Relaxed crystal structures

SrMo2O2(P2O7)2 (P21/c), relaxed in r2SCAN:
{"group": "P2_1/c", "cell": {"a": 7.953, "b": 7.76, "c": 12.296, "beta": 129.26}, "sites": [["Sr", "2a", 0, 0, 0], ["Mo", "4e", 0.3907, 0.2189, 0.8372], ["P", "4e", 0.0382, 0.6148, 0.2138], ["P", "4e", 0.3459, 0.0979, 0.5639], ["O", "4e", 0.0814, 0.1501, 0.228], ["O", "4e", 0.0991, 0.731, 0.6742], ["O", "4e", 0.1372, 0.0047, 0.4314], ["O", "4e", 0.221, 0.013, 0.8112], ["O", "4e", 0.2781, 0.205, 0.6353], ["O", "4e", 0.3692, 0.6216, 0.5845], ["O", "4e", 0.4288, 0.22, 0.5103], ["O", "4e", 0.4948, 0.0408, 0.3383]]}

RbAgPS3 (C2/m), relaxed in r2SCAN:
{"group": "C2/m", "cell": {"a": 12.261, "b": 6.986, "c": 7.965, "beta": 113.01}, "sites": [["Rb", "4i", 0.1959, 0, 0.7198], ["Ag", "4g", 0, 0.2434, 0], ["P", "4i", 0.4794, 0, 0.3477], ["S", "4i", 0.3055, 0, 0.2044], ["S", "8j", 0.0654, 0.256, 0.3212]]}

Rb2PdP2 (Cmcm), relaxed in r2SCAN:
{"group": "Cmcm", "cell": {"a": 6.601, "b": 14.523, "c": 6.04}, "sites": [["Rb", "4c", 0, 0.2116, 0.25], ["Rb", "4c", 0, 0.5805, 0.25], ["Pd", "4a", 0, 0, 0], ["P", "8g", 0.1641, 0.8942, 0.25]]}

RbAgPS3 (P21/c), relaxed in r2SCAN:
{"group": "P2_1/n", "cell": {"a": 6.473, "b": 14.184, "c": 7.027, "beta": 93.38}, "sites": [["Rb", "4e", 0.8078, 0.1793, 0.4215], ["Ag", "4e", 0.4568, 0.975, 0.195], ["P", "4e", 0.0507, 0.0746, 0.9618], ["S", "4e", 0.2388, 0.1193, 0.1853], ["S", "4e", 0.1865, 0.0678, 0.7069], ["S", "4e", 0.7927, 0.1549, 0.9323]]}

RbAgPS3 (P-1), relaxed in r2SCAN:
{"group": "P-1", "cell": {"a": 6.471, "b": 14.232, "c": 7.022, "alpha": 89.76, "beta": 93.3, "gamma": 94.12}, "sites": [["Rb", "2i", 0.8308, 0.1779, 0.4228], ["Rb", "2i", 0.7154, 0.6775, 0.0779], ["Ag", "2i", 0.4502, 0.9705, 0.1924], ["Ag", "2i", 0.0362, 0.4836, 0.3005], ["P", "2i", 0.0649, 0.0743, 0.9631], ["P", "2i", 0.4644, 0.5747, 0.542], ["S", "2i", 0.2611, 0.1167, 0.1869], ["S", "2i", 0.2856, 0.6246, 0.3217], ["S", "2i", 0.1975, 0.0679, 0.7068], ["S", "2i", 0.3252, 0.5662, 0.796], ["S", "2i", 0.8226, 0.157, 0.9355], ["S", "2i", 0.741, 0.6497, 0.5733]]}
